Relaxed structures from a DFT study of these cases:
- a 2-atom Mo cluster on Si(110), with one H on each top Si atom
- a single Mo adatom on Si(110), with one H on each top Si atom
- a 3-atom Mo cluster on Si(110), with one H on each top Si atom

They can include metastable forms and reference structures, such as a clean host or a free molecule. Learned potentials proposed many of the starting structures, and made any amorphous part.

A slab (H24MoSi60), relaxed in r2SCAN+rVV10 with the first 24 atoms held:
85
Lattice="11.531 0 0 0 10.8715 0 0 0 28.6" pbc="T T F"
H 0 0.874 2
H 3.844 0.874 2
H 7.687 0.874 2
H 1.922 3.203 2
H 5.766 3.203 2
H 9.609 3.203 2
H 0 6.31 2
H 3.844 6.31 2
H 7.687 6.31 2
H 1.922 8.639 2
H 5.766 8.639 2
H 9.609 8.639 2
Si 0 0 3.214
Si 3.844 0 3.214
Si 7.687 0 3.214
Si 1.922 4.077 3.214
Si 5.766 4.077 3.214
Si 9.609 4.077 3.214
Si 0 5.436 3.214
Si 3.844 5.436 3.214
Si 7.687 5.436 3.214
Si 1.922 9.513 3.214
Si 5.766 9.513 3.214
Si 9.609 9.513 3.214
Si 0.003 1.369 5.128
Si 3.837 1.359 5.133
Si 7.691 1.361 5.133
Si 1.923 2.729 5.141
Si 5.763 2.712 5.126
Si 9.611 2.723 5.137
Si 0 6.788 5.134
Si 3.84 6.792 5.127
Si 7.69 6.794 5.121
Si 5.764 8.14 5.099
Si 1.916 8.154 5.133
Si 9.614 8.155 5.133
Si 5.761 4.056 7.049
Si 3.864 5.441 7.05
Si 7.673 5.42 7.025
Si 1.908 9.519 7.05
Si 5.764 9.523 6.982
Si 9.622 9.529 7.044
Si 0.003 0.031 7.057
Si 3.828 -0.001 7.055
Si 7.697 0.001 7.055
Si 1.934 4.086 7.073
Si 9.605 4.077 7.067
Si 0.001 5.434 7.063
Si 7.715 6.808 8.899
Si 5.747 8.241 8.918
Si 3.837 1.328 8.999
Si 7.683 1.328 9.001
Si 0.001 1.386 8.997
Si 1.941 2.74 9.012
Si 5.761 2.674 8.956
Si 9.589 2.73 9.007
Si 3.815 6.792 8.963
Si 11.524 6.812 8.971
Si 1.917 8.17 8.974
Si 9.61 8.181 8.966
Si 7.7 5.359 10.736
Si 5.735 4.042 10.83
Si 5.747 9.502 10.832
Si 1.905 4.116 10.949
Si 3.815 5.447 10.891
Si 11.529 5.48 10.908
Si 1.906 9.508 10.9
Si 9.607 9.511 10.896
Si 3.833 10.834 10.928
Si 7.672 10.827 10.925
Si 11.524 10.865 10.895
Si 9.639 4.093 10.954
Mo 5.784 6.746 10.962
H 7.388 6.565 11.9
H 5.732 8.318 11.959
H 7.689 0.84 12.13
H 3.815 0.85 12.131
H 11.521 0.862 12.112
H 5.792 3.269 12.103
H 11.521 6.359 12.116
H 1.887 8.614 12.098
H 9.632 8.61 12.089
H 1.903 3.243 12.162
H 9.613 3.22 12.167
H 5.349 6.652 12.611

A slab (H24MoSi60), relaxed in r2SCAN+rVV10 with the first 24 atoms held:
85
Lattice="11.531 0 0 0 10.8715 0 0 0 28.6" pbc="T T F"
H 0 0.874 2
H 3.844 0.874 2
H 7.687 0.874 2
H 1.922 3.203 2
H 5.766 3.203 2
H 9.609 3.203 2
H 0 6.31 2
H 3.844 6.31 2
H 7.687 6.31 2
H 1.922 8.639 2
H 5.766 8.639 2
H 9.609 8.639 2
Si 0 0 3.214
Si 3.844 0 3.214
Si 7.687 0 3.214
Si 1.922 4.077 3.214
Si 5.766 4.077 3.214
Si 9.609 4.077 3.214
Si 0 5.436 3.214
Si 3.844 5.436 3.214
Si 7.687 5.436 3.214
Si 1.922 9.513 3.214
Si 5.766 9.513 3.214
Si 9.609 9.513 3.214
Si 3.844 1.372 5.1
Si 7.694 1.359 5.133
Si 11.524 1.36 5.132
Si 1.919 2.72 5.124
Si 5.768 2.72 5.125
Si 9.609 2.726 5.135
Si -0.001 6.787 5.139
Si 3.844 6.802 5.123
Si 7.688 6.787 5.139
Si 9.609 8.142 5.127
Si 1.916 8.153 5.134
Si 5.771 8.153 5.133
Si 1.938 4.082 7.04
Si 5.751 4.082 7.04
Si 3.844 5.456 7.045
Si 3.843 10.861 6.985
Si 7.707 10.858 7.045
Si 11.511 10.859 7.045
Si 9.61 4.081 7.065
Si 0.01 5.433 7.072
Si 7.678 5.433 7.071
Si 1.904 9.517 7.053
Si 5.783 9.518 7.053
Si 9.609 9.472 7.061
Si 3.844 1.288 8.897
Si 1.879 2.704 8.924
Si 5.809 2.703 8.924
Si 3.845 6.87 8.927
Si 7.699 1.334 8.967
Si 11.519 1.335 8.968
Si 9.609 2.7 8.97
Si 0.027 6.77 9.02
Si 7.662 6.771 9.018
Si 9.61 8.117 9.008
Si 1.914 8.198 9.003
Si 5.774 8.199 9.002
Si 3.845 0.043 10.82
Si 1.912 4.12 10.79
Si 5.774 4.119 10.791
Si 3.843 5.494 10.782
Si 7.697 0.004 10.897
Si 11.523 0.005 10.897
Mo 3.844 2.769 10.865
Si 9.608 4.022 10.916
Si 9.61 9.518 10.901
Si 1.936 9.574 10.924
Si 5.754 9.574 10.925
Si 7.71 5.403 10.971
Si 11.507 5.401 10.972
H 3.844 1.262 11.947
H 7.723 0.908 12.089
H 11.498 0.908 12.09
H 2.455 3.125 12.09
H 5.232 3.126 12.091
H 9.608 3.141 12.123
H 3.844 6.2 12.095
H 1.922 8.687 12.129
H 5.766 8.686 12.129
H 9.61 8.651 12.12
H 7.697 6.277 12.183
H 11.52 6.276 12.184

A slab (H24MoSi60), relaxed in PBEsol with the first 24 atoms held:
85
Lattice="11.531 0 0 0 10.8715 0 0 0 28.6" pbc="T T F"
H 0 0.874 2
H 3.844 0.874 2
H 7.687 0.874 2
H 1.922 3.203 2
H 5.766 3.203 2
H 9.609 3.203 2
H 0 6.31 2
H 3.844 6.31 2
H 7.687 6.31 2
H 1.922 8.639 2
H 5.766 8.639 2
H 9.609 8.639 2
Si 0 0 3.214
Si 3.844 0 3.214
Si 7.687 0 3.214
Si 1.922 4.077 3.214
Si 5.766 4.077 3.214
Si 9.609 4.077 3.214
Si 0 5.436 3.214
Si 3.844 5.436 3.214
Si 7.687 5.436 3.214
Si 1.922 9.513 3.214
Si 5.766 9.513 3.214
Si 9.609 9.513 3.214
Si 0.004 1.371 5.124
Si 3.836 1.361 5.13
Si 7.692 1.362 5.13
Si 1.923 2.73 5.138
Si 5.763 2.71 5.122
Si 9.611 2.723 5.134
Si 0 6.787 5.132
Si 3.839 6.791 5.124
Si 7.691 6.793 5.118
Si 5.764 8.136 5.092
Si 1.916 8.154 5.131
Si 9.616 8.155 5.131
Si 5.762 4.051 7.045
Si 3.866 5.438 7.042
Si 7.672 5.416 7.016
Si 1.907 9.522 7.044
Si 5.763 9.537 6.957
Si 9.626 9.534 7.037
Si 0.004 0.037 7.053
Si 3.825 0.004 7.05
Si 7.701 0.006 7.052
Si 1.937 4.085 7.069
Si 9.604 4.075 7.065
Si 0.002 5.431 7.058
Si 3.82 6.793 8.948
Si 7.71 6.82 8.875
Si 5.742 8.254 8.88
Si 3.841 1.322 9.001
Si 7.681 1.322 9.005
Si 0.003 1.392 8.992
Si 1.948 2.74 9.008
Si 5.761 2.672 8.952
Si 9.584 2.729 9.003
Si 11.525 6.816 8.957
Si 1.92 8.171 8.964
Si 9.61 8.184 8.954
Si 7.714 5.362 10.697
Si 5.738 4.061 10.812
Si 5.75 9.463 10.824
Si 1.908 4.126 10.937
Si 9.646 4.098 10.943
Si 0.001 5.489 10.894
Si 3.815 5.46 10.886
Mo 5.797 6.75 10.907
Si 1.905 9.507 10.887
Si 9.61 9.51 10.884
Si 3.845 10.812 10.918
Si 7.663 10.804 10.917
Si 11.525 10.865 10.881
H 7.362 6.657 11.848
H 5.676 8.23 11.969
H 3.83 0.831 12.135
H 7.676 0.819 12.136
H 11.522 0.866 12.11
H 5.817 3.302 12.105
H 11.521 6.373 12.114
H 1.876 8.604 12.094
H 9.644 8.598 12.084
H 9.605 3.227 12.171
H 1.91 3.253 12.165
H 5.406 6.597 12.565

A slab (H24MoSi60), relaxed in rev-vdW-DF2 with the first 24 atoms held:
85
Lattice="11.531 0 0 0 10.8715 0 0 0 28.6" pbc="T T F"
H 0 0.874 2
H 3.844 0.874 2
H 7.687 0.874 2
H 1.922 3.203 2
H 5.766 3.203 2
H 9.609 3.203 2
H 0 6.31 2
H 3.844 6.31 2
H 7.687 6.31 2
H 1.922 8.639 2
H 5.766 8.639 2
H 9.609 8.639 2
Si 0 0 3.214
Si 3.844 0 3.214
Si 7.687 0 3.214
Si 1.922 4.077 3.214
Si 5.766 4.077 3.214
Si 9.609 4.077 3.214
Si 0 5.436 3.214
Si 3.844 5.436 3.214
Si 7.687 5.436 3.214
Si 1.922 9.513 3.214
Si 5.766 9.513 3.214
Si 9.609 9.513 3.214
Si 0.003 1.367 5.14
Si 3.837 1.357 5.145
Si 7.691 1.358 5.145
Si 5.763 2.713 5.136
Si 9.611 2.726 5.149
Si 0 6.785 5.146
Si 3.84 6.789 5.139
Si 7.69 6.791 5.132
Si 5.764 8.142 5.11
Si 1.917 8.156 5.144
Si 9.614 8.157 5.144
Si 1.923 2.733 5.152
Si 7.671 5.422 7.046
Si 5.763 9.523 7.001
Si 0.003 0.031 7.078
Si 3.827 0.001 7.077
Si 7.698 0.003 7.078
Si 1.935 4.085 7.095
Si 5.761 4.052 7.071
Si 9.605 4.076 7.091
Si 0.001 5.437 7.086
Si 3.866 5.443 7.074
Si 1.908 9.515 7.073
Si 9.623 9.526 7.066
Si 7.711 6.806 8.931
Si 5.744 8.248 8.948
Si 3.836 1.324 9.032
Si 7.683 1.325 9.035
Si 0.001 1.38 9.029
Si 1.94 2.741 9.043
Si 5.759 2.676 8.988
Si 9.589 2.731 9.038
Si 3.819 6.782 9.004
Si 11.525 6.81 9.004
Si 1.921 8.172 9.01
Si 9.608 8.184 8.999
Si 7.707 5.35 10.772
Si 5.733 4.038 10.876
Si 1.907 9.504 10.949
Si 5.747 9.502 10.874
Si 9.606 9.506 10.945
Si 11.523 10.866 10.941
Si 1.901 4.107 10.995
Si 9.644 4.082 11.002
Si 3.809 5.45 10.96
Si 11.528 5.483 10.955
Mo 5.794 6.746 11.015
Si 3.832 10.839 10.975
Si 7.673 10.83 10.972
H 7.402 6.626 11.93
H 5.713 8.315 12.016
H 5.806 3.247 12.149
H 1.886 8.595 12.148
H 9.632 8.589 12.138
H 3.816 0.87 12.181
H 7.686 0.857 12.18
H 11.52 0.882 12.158
H 1.898 3.219 12.209
H 9.611 3.196 12.217
H 11.519 6.376 12.165
H 5.413 6.61 12.687

A slab (H24Mo2Si60), relaxed in r2SCAN+rVV10 with the first 24 atoms held:
86
Lattice="11.531 0 0 0 10.8715 0 0 0 28.6" pbc="T T F"
H 0 0.874 2
H 3.844 0.874 2
H 7.687 0.874 2
H 1.922 3.203 2
H 5.766 3.203 2
H 9.609 3.203 2
H 0 6.31 2
H 3.844 6.31 2
H 7.687 6.31 2
H 1.922 8.639 2
H 5.766 8.639 2
H 9.609 8.639 2
Si 0 0 3.214
Si 3.844 0 3.214
Si 7.687 0 3.214
Si 1.922 4.077 3.214
Si 5.766 4.077 3.214
Si 9.609 4.077 3.214
Si 0 5.436 3.214
Si 3.844 5.436 3.214
Si 7.687 5.436 3.214
Si 1.922 9.513 3.214
Si 5.766 9.513 3.214
Si 9.609 9.513 3.214
Si 0.004 1.355 5.141
Si 3.842 1.365 5.131
Si 7.685 1.37 5.119
Si 1.923 2.722 5.137
Si 5.763 2.725 5.133
Si 9.615 2.715 5.131
Si 0.007 6.793 5.119
Si 3.841 6.794 5.134
Si 7.684 6.787 5.133
Si 9.609 8.136 5.105
Si 1.921 8.16 5.136
Si 5.764 8.152 5.125
Si 7.67 0.017 7.033
Si 0.007 5.427 7.028
Si 5.754 9.528 7.028
Si 9.59 9.538 6.979
Si 3.831 0.008 7.051
Si 11.524 0.021 7.089
Si 1.936 4.067 7.073
Si 5.78 4.078 7.059
Si 9.623 4.065 7.054
Si 3.856 5.433 7.056
Si 7.716 5.426 7.052
Si 1.914 9.522 7.059
Si 0.034 6.83 8.901
Si 5.812 8.146 8.917
Si 9.646 8.314 8.941
Si 3.854 1.324 9.005
Si 7.694 1.354 8.964
Si 11.507 1.364 9.045
Si 1.92 2.702 9.007
Si 5.766 2.696 8.968
Si 9.58 2.747 9.005
Si 7.664 6.727 8.999
Si 3.879 6.8 8.969
Si 1.959 8.164 8.979
Si 0.023 5.34 10.748
Si 5.871 9.488 10.82
Si 7.79 10.813 10.839
Si 5.707 3.99 10.922
Si 1.969 4.089 10.927
Si 9.514 4.172 10.883
Si 3.87 5.444 10.893
Mo 9.54 6.87 10.924
Si 1.944 9.499 10.911
Si 3.903 10.793 10.924
Si 9.693 9.455 10.999
Si 0.029 10.861 10.967
Si 7.384 5.58 11.053
H 11.287 6.48 11.846
H 6.014 8.491 12.007
H 3.941 0.794 12.136
H 7.7 0.798 12.064
H 5.638 3.098 12.121
H 3.889 6.306 12.114
H 1.935 8.592 12.1
H 0.123 0.886 12.162
H 1.921 3.248 12.159
H 9.641 3.404 12.157
Mo 7.937 7.54 12.333
H 7.644 5.949 12.937
H 8.972 7.108 13.606

A slab (H24Mo2Si60), relaxed in r2SCAN+rVV10 with the first 24 atoms held:
86
Lattice="11.531 0 0 0 10.8715 0 0 0 28.6" pbc="T T F"
H 0 0.874 2
H 3.844 0.874 2
H 7.687 0.874 2
H 1.922 3.203 2
H 5.766 3.203 2
H 9.609 3.203 2
H 0 6.31 2
H 3.844 6.31 2
H 7.687 6.31 2
H 1.922 8.639 2
H 5.766 8.639 2
H 9.609 8.639 2
Si 0 0 3.214
Si 3.844 0 3.214
Si 7.687 0 3.214
Si 1.922 4.077 3.214
Si 5.766 4.077 3.214
Si 9.609 4.077 3.214
Si 0 5.436 3.214
Si 3.844 5.436 3.214
Si 7.687 5.436 3.214
Si 1.922 9.513 3.214
Si 5.766 9.513 3.214
Si 9.609 9.513 3.214
Si 7.689 1.349 5.136
Si 3.842 1.364 5.134
Si 11.521 1.356 5.137
Si 1.914 2.715 5.138
Si 5.772 2.712 5.13
Si 9.601 2.719 5.132
Si 0 6.791 5.138
Si 3.846 6.82 5.08
Si 1.92 8.156 5.116
Si 5.778 8.151 5.112
Si 9.607 8.153 5.138
Si 7.694 6.784 5.153
Si 3.855 5.417 6.936
Si 1.936 9.524 7.02
Si 5.753 9.522 7.01
Si 3.853 0.022 7.068
Si 7.685 0 7.069
Si 1.926 4.058 7.075
Si 5.778 4.07 7.051
Si 9.606 4.074 7.054
Si -0.001 5.419 7.055
Si 7.679 5.44 7.103
Si 9.599 9.493 7.077
Si 11.527 10.851 7.051
Si 3.711 6.607 8.899
Si 1.84 8.14 8.896
Si 5.715 8.179 8.907
Si 0.041 1.336 8.971
Si 3.909 1.352 9.023
Si 7.688 1.379 8.985
Si 1.966 2.694 9.013
Si 9.639 2.69 8.956
Si 5.787 2.786 9.016
Si 11.486 6.758 8.984
Si 9.568 8.13 9.006
Si 7.636 6.763 9.076
Si 1.929 9.617 10.728
Mo 3.832 8.082 10.809
Si 7.759 0.021 10.904
Si 11.525 0.006 10.928
Si 9.689 4.013 10.895
Si 5.761 4.183 10.928
Si 0.037 5.411 10.905
Si 3.736 5.454 10.873
Si 6.045 9.339 10.869
Si 9.638 9.497 10.918
Si 4.015 10.755 10.86
Si 1.925 4.025 10.953
Si 7.859 5.419 11.073
Mo 5.972 6.88 11.447
H 2.184 8.435 11.815
H 0.042 0.883 12.135
H 7.718 0.872 12.132
H 9.678 3.134 12.103
H 5.731 3.3 12.129
H 0.003 6.286 12.115
H 9.628 8.651 12.147
H 3.904 0.619 12.154
H 1.841 3.148 12.16
H 4.68 7.708 12.445
H 6.808 7.703 12.652
H 5.929 6.13 12.956

A slab (H24Mo2Si60), relaxed in PBEsol with the first 24 atoms held:
86
Lattice="11.531 0 0 0 10.8715 0 0 0 28.6" pbc="T T F"
H 0 0.874 2
H 3.844 0.874 2
H 7.687 0.874 2
H 1.922 3.203 2
H 5.766 3.203 2
H 9.609 3.203 2
H 0 6.31 2
H 3.844 6.31 2
H 7.687 6.31 2
H 1.922 8.639 2
H 5.766 8.639 2
H 9.609 8.639 2
Si 0 0 3.214
Si 3.844 0 3.214
Si 7.687 0 3.214
Si 1.922 4.077 3.214
Si 5.766 4.077 3.214
Si 9.609 4.077 3.214
Si 0 5.436 3.214
Si 3.844 5.436 3.214
Si 7.687 5.436 3.214
Si 1.922 9.513 3.214
Si 5.766 9.513 3.214
Si 9.609 9.513 3.214
Si 0.006 1.355 5.138
Si 3.841 1.366 5.127
Si 7.684 1.373 5.114
Si 1.923 2.722 5.135
Si 5.761 2.725 5.13
Si 9.617 2.713 5.127
Si 0.01 6.791 5.117
Si 3.84 6.793 5.132
Si 7.683 6.787 5.129
Si 9.61 8.132 5.1
Si 1.921 8.163 5.135
Si 5.762 8.151 5.12
Si 3.829 0.014 7.048
Si 7.662 0.024 7.026
Si 9.627 4.061 7.047
Si 0.011 5.423 7.023
Si 7.72 5.418 7.038
Si 5.75 9.533 7.016
Si 9.588 9.553 6.957
Si 11.525 0.029 7.09
Si 1.939 4.064 7.071
Si 5.782 4.076 7.056
Si 3.857 5.429 7.05
Si 1.913 9.528 7.055
Si 0.033 6.842 8.882
Si 5.822 8.136 8.89
Si 9.648 8.332 8.912
Si 3.861 1.324 9.008
Si 7.693 1.349 8.962
Si 11.502 1.371 9.047
Si 1.921 2.701 9.007
Si 5.77 2.699 8.967
Si 9.572 2.752 9.003
Si 7.667 6.71 8.983
Si 3.884 6.802 8.956
Si 1.965 8.166 8.969
Si 0.01 5.336 10.709
Si 5.892 9.461 10.796
Si 7.81 10.783 10.823
Si 5.702 3.996 10.921
Si 1.966 4.101 10.918
Si 9.479 4.204 10.859
Si 3.869 5.455 10.883
Mo 9.546 6.875 10.854
Si 1.958 9.498 10.899
Si 3.928 10.776 10.914
Si 9.722 9.439 10.996
Si 0.045 10.86 10.959
Si 7.343 5.623 11.06
H 11.23 6.517 11.8
H 6.018 8.414 11.973
H 3.978 0.779 12.14
H 7.709 0.758 12.068
H 5.627 3.098 12.13
H 3.883 6.324 12.113
H 1.942 8.583 12.097
H 0.135 0.885 12.17
H 1.906 3.26 12.165
H 9.638 3.449 12.151
Mo 7.938 7.629 12.243
H 7.671 6.061 12.931
H 8.993 7.216 13.511

A slab (H24Mo2Si60), relaxed in rev-vdW-DF2 with the first 24 atoms held:
86
Lattice="11.531 0 0 0 10.8715 0 0 0 28.6" pbc="T T F"
H 0 0.874 2
H 3.844 0.874 2
H 7.687 0.874 2
H 1.922 3.203 2
H 5.766 3.203 2
H 9.609 3.203 2
H 0 6.31 2
H 3.844 6.31 2
H 7.687 6.31 2
H 1.922 8.639 2
H 5.766 8.639 2
H 9.609 8.639 2
Si 0 0 3.214
Si 3.844 0 3.214
Si 7.687 0 3.214
Si 1.922 4.077 3.214
Si 5.766 4.077 3.214
Si 9.609 4.077 3.214
Si 0 5.436 3.214
Si 3.844 5.436 3.214
Si 7.687 5.436 3.214
Si 1.922 9.513 3.214
Si 5.766 9.513 3.214
Si 9.609 9.513 3.214
Si 3.842 1.362 5.142
Si 7.684 1.368 5.128
Si 1.923 2.725 5.149
Si 5.763 2.728 5.144
Si 9.615 2.717 5.141
Si 0.008 6.79 5.129
Si 3.84 6.792 5.145
Si 7.684 6.784 5.146
Si 9.608 8.138 5.117
Si 1.92 8.164 5.147
Si 5.764 8.154 5.135
Si 0.004 1.352 5.153
Si 0.008 5.43 7.048
Si 5.753 9.525 7.049
Si 9.589 9.538 7.002
Si 3.831 0.009 7.072
Si 7.667 0.02 7.052
Si 11.524 0.024 7.113
Si 1.937 4.065 7.096
Si 5.779 4.078 7.082
Si 9.625 4.062 7.074
Si 3.856 5.437 7.079
Si 7.719 5.427 7.077
Si 1.913 9.52 7.082
Si 0.033 6.83 8.929
Si 5.818 8.147 8.95
Si 3.855 1.316 9.04
Si 7.692 1.354 8.99
Si 1.922 2.701 9.04
Si 5.763 2.699 8.998
Si 9.579 2.751 9.034
Si 7.665 6.717 9.041
Si 3.882 6.798 9.003
Si 1.961 8.168 9.013
Si 9.644 8.325 8.98
Si 11.506 1.362 9.081
Si 0.024 5.331 10.779
Si 9.504 4.169 10.926
Si 3.871 5.447 10.941
Si 5.883 9.482 10.865
Si 7.794 10.823 10.877
Si 5.701 3.975 10.972
Si 1.974 4.081 10.975
Mo 9.548 6.871 10.968
Si 1.945 9.495 10.96
Si 3.909 10.789 10.973
Si 0.033 10.866 11.018
Si 7.367 5.581 11.116
Si 9.693 9.455 11.068
H 11.281 6.504 11.877
H 7.703 0.825 12.103
H 6.034 8.468 12.052
H 1.934 8.569 12.148
H 3.949 0.808 12.185
H 0.128 0.909 12.212
H 5.627 3.067 12.17
H 1.918 3.227 12.21
H 9.648 3.386 12.201
H 3.888 6.324 12.164
Mo 7.957 7.534 12.411
H 7.668 5.937 13.035
H 9.005 7.092 13.685

A slab (H24Mo3Si60), relaxed in r2SCAN+rVV10 with the first 24 atoms held:
87
Lattice="11.531 0 0 0 10.8715 0 0 0 28.6" pbc="T T F"
H 0 0.874 2
H 3.844 0.874 2
H 7.687 0.874 2
H 1.922 3.203 2
H 5.766 3.203 2
H 9.609 3.203 2
H 0 6.31 2
H 3.844 6.31 2
H 7.687 6.31 2
H 1.922 8.639 2
H 5.766 8.639 2
H 9.609 8.639 2
Si 0 0 3.214
Si 3.844 0 3.214
Si 7.687 0 3.214
Si 1.922 4.077 3.214
Si 5.766 4.077 3.214
Si 9.609 4.077 3.214
Si 0 5.436 3.214
Si 3.844 5.436 3.214
Si 7.687 5.436 3.214
Si 1.922 9.513 3.214
Si 5.766 9.513 3.214
Si 9.609 9.513 3.214
Si 0.002 1.364 5.128
Si 3.851 1.364 5.129
Si 7.681 1.377 5.117
Si 1.926 2.717 5.128
Si 5.761 2.736 5.148
Si 9.613 2.723 5.133
Si 0.009 6.794 5.121
Si 3.836 6.788 5.132
Si 7.684 6.785 5.142
Si 5.757 8.143 5.123
Si 9.611 8.136 5.107
Si 1.923 8.164 5.138
Si 0.023 5.437 7.038
Si 5.732 9.493 7.045
Si 9.627 9.497 7.008
Si 7.679 10.797 6.967
Si 3.842 0.028 7.062
Si 11.519 0.015 7.05
Si 1.928 4.064 7.053
Si 5.764 4.067 7.099
Si 9.621 4.092 7.051
Si 3.845 5.433 7.055
Si 7.681 5.424 7.072
Si 1.925 9.542 7.053
Si 7.641 1.331 8.806
Si 0.035 6.844 8.914
Si 9.622 8.144 8.91
Si 11.516 1.308 9.027
Si 3.837 1.382 8.996
Si 1.887 2.711 8.98
Si 5.756 2.731 9.03
Si 9.592 2.714 8.964
Si 3.844 6.803 8.964
Si 7.706 6.803 8.973
Si 5.772 8.148 8.971
Si 1.944 8.207 8.984
Si 0.034 5.533 10.836
Si 9.651 9.551 10.766
Si 3.853 0.01 10.901
Si 7.73 0.006 10.889
Mo 7.536 2.723 10.93
Si 1.905 4.106 10.868
Si 9.694 4.144 10.922
Si 3.808 5.497 10.914
Si 5.783 9.549 10.857
Si 1.919 9.557 10.927
Si 0.009 0.04 11.01
Si 7.746 5.6 10.987
Si 5.809 4.468 11.554
Mo 10.042 1.954 11.915
H 3.562 6.453 12.041
H 9.541 8.715 12.005
H 3.884 0.889 12.112
H 1.848 3.255 12.1
H 0.014 6.395 12.058
H 1.937 8.66 12.121
H 5.821 8.672 12.071
H 6.376 2.268 12.2
H 8.211 6.405 12.155
Mo 8.027 1.465 12.848
H 10.324 3.334 12.88
H 5.693 4.56 13.048
H 9.849 1.323 13.589

A slab (H24Mo3Si60), relaxed in PBEsol with the first 24 atoms held:
87
Lattice="11.531 0 0 0 10.8715 0 0 0 28.6" pbc="T T F"
H 0 0.874 2
H 3.844 0.874 2
H 7.687 0.874 2
H 1.922 3.203 2
H 5.766 3.203 2
H 9.609 3.203 2
H 0 6.31 2
H 3.844 6.31 2
H 7.687 6.31 2
H 1.922 8.639 2
H 5.766 8.639 2
H 9.609 8.639 2
Si 0 0 3.214
Si 3.844 0 3.214
Si 7.687 0 3.214
Si 1.922 4.077 3.214
Si 5.766 4.077 3.214
Si 9.609 4.077 3.214
Si 0 5.436 3.214
Si 3.844 5.436 3.214
Si 7.687 5.436 3.214
Si 1.922 9.513 3.214
Si 5.766 9.513 3.214
Si 9.609 9.513 3.214
Si 0.003 1.364 5.126
Si 3.852 1.366 5.125
Si 7.681 1.379 5.112
Si 1.926 2.717 5.125
Si 5.762 2.737 5.146
Si 9.614 2.724 5.132
Si 0.009 6.795 5.118
Si 3.833 6.789 5.126
Si 7.684 6.781 5.141
Si 5.756 8.139 5.119
Si 9.611 8.134 5.103
Si 1.923 8.166 5.135
Si 7.676 10.785 6.947
Si 11.516 0.016 7.049
Si 1.929 4.066 7.047
Si 0.025 5.438 7.031
Si 3.848 5.432 7.043
Si 1.926 9.547 7.047
Si 5.727 9.488 7.037
Si 9.628 9.495 7.001
Si 3.844 0.033 7.057
Si 5.765 4.068 7.095
Si 9.628 4.088 7.051
Si 7.687 5.419 7.069
Si 7.612 1.352 8.758
Si 0.036 6.851 8.901
Si 9.623 8.151 8.908
Si 11.514 1.296 9.035
Si 3.831 1.39 8.985
Si 1.875 2.708 8.968
Si 9.58 2.698 8.955
Si 5.736 2.758 9.041
Si 3.85 6.796 8.95
Si 7.712 6.8 8.967
Si 5.777 8.144 8.963
Si 1.954 8.2 8.966
Si 9.658 9.585 10.749
Si 7.733 0.04 10.837
Si 0.035 5.535 10.816
Si 5.799 9.566 10.831
Si 3.864 0.013 10.882
Mo 7.55 2.732 10.886
Si 1.898 4.102 10.851
Si 9.697 4.142 10.899
Si 3.809 5.482 10.893
Si 1.95 9.535 10.91
Si 0.054 0.022 11.014
Si 7.737 5.576 10.966
Si 5.802 4.437 11.526
Mo 10.066 1.922 11.796
H 3.57 6.44 12.037
H 9.5 8.756 12.003
H 3.89 0.89 12.108
H 1.836 3.25 12.096
H 0.007 6.399 12.052
H 1.975 8.633 12.116
H 5.855 8.7 12.065
H 6.408 2.288 12.178
H 8.203 6.374 12.156
Mo 8.075 1.475 12.792
H 10.343 3.318 12.756
H 5.684 4.537 13.033
H 9.916 1.315 13.475

A slab (H24Mo3Si60), relaxed in rev-vdW-DF2 with the first 24 atoms held:
87
Lattice="11.531 0 0 0 10.8715 0 0 0 28.6" pbc="T T F"
H 0 0.874 2
H 3.844 0.874 2
H 7.687 0.874 2
H 1.922 3.203 2
H 5.766 3.203 2
H 9.609 3.203 2
H 0 6.31 2
H 3.844 6.31 2
H 7.687 6.31 2
H 1.922 8.639 2
H 5.766 8.639 2
H 9.609 8.639 2
Si 0 0 3.214
Si 3.844 0 3.214
Si 7.687 0 3.214
Si 1.922 4.077 3.214
Si 5.766 4.077 3.214
Si 9.609 4.077 3.214
Si 0 5.436 3.214
Si 3.844 5.436 3.214
Si 7.687 5.436 3.214
Si 1.922 9.513 3.214
Si 5.766 9.513 3.214
Si 9.609 9.513 3.214
Si 0.003 1.36 5.141
Si 3.851 1.362 5.139
Si 7.681 1.375 5.129
Si 1.926 2.72 5.139
Si 9.613 2.726 5.146
Si 0.009 6.79 5.133
Si 3.835 6.785 5.144
Si 5.757 8.145 5.134
Si 9.612 8.139 5.118
Si 1.923 8.167 5.149
Si 5.761 2.739 5.158
Si 7.684 6.782 5.153
Si 9.63 9.495 7.029
Si 7.68 10.796 6.986
Si 3.844 0.033 7.084
Si 11.521 0.018 7.077
Si 1.928 4.061 7.076
Si 5.764 4.062 7.12
Si 9.619 4.09 7.076
Si 0.023 5.437 7.06
Si 3.845 5.433 7.076
Si 7.679 5.425 7.093
Si 1.927 9.54 7.075
Si 5.731 9.491 7.065
Si 7.634 1.332 8.836
Si 0.038 6.842 8.944
Si 9.623 8.148 8.942
Si 3.841 1.382 9.026
Si 1.886 2.712 9.013
Si 9.59 2.715 9.003
Si 3.847 6.794 8.998
Si 7.705 6.802 9.004
Si 1.948 8.208 9.015
Si 5.77 8.151 9.001
Si 11.515 1.303 9.07
Si 5.752 2.749 9.073
Si 9.657 9.55 10.814
Si 3.852 0.015 10.945
Si 7.728 0.003 10.926
Si 1.914 4.1 10.915
Si 0.045 5.54 10.88
Si 5.779 9.545 10.901
Mo 7.53 2.724 10.983
Si 9.696 4.156 10.971
Si 3.815 5.502 10.97
Si 7.747 5.614 11.035
Si 1.919 9.553 10.972
Si 0.013 0.049 11.076
Si 5.817 4.482 11.642
Mo 10.04 1.958 11.973
H 1.854 3.235 12.148
H 0.023 6.417 12.103
H 3.549 6.48 12.088
H 5.822 8.655 12.117
H 9.538 8.697 12.053
H 3.882 0.909 12.158
H 6.343 2.223 12.223
H 8.236 6.434 12.197
H 1.939 8.641 12.167
Mo 8.018 1.46 12.906
H 10.324 3.345 12.954
H 5.71 4.588 13.147
H 9.851 1.316 13.649
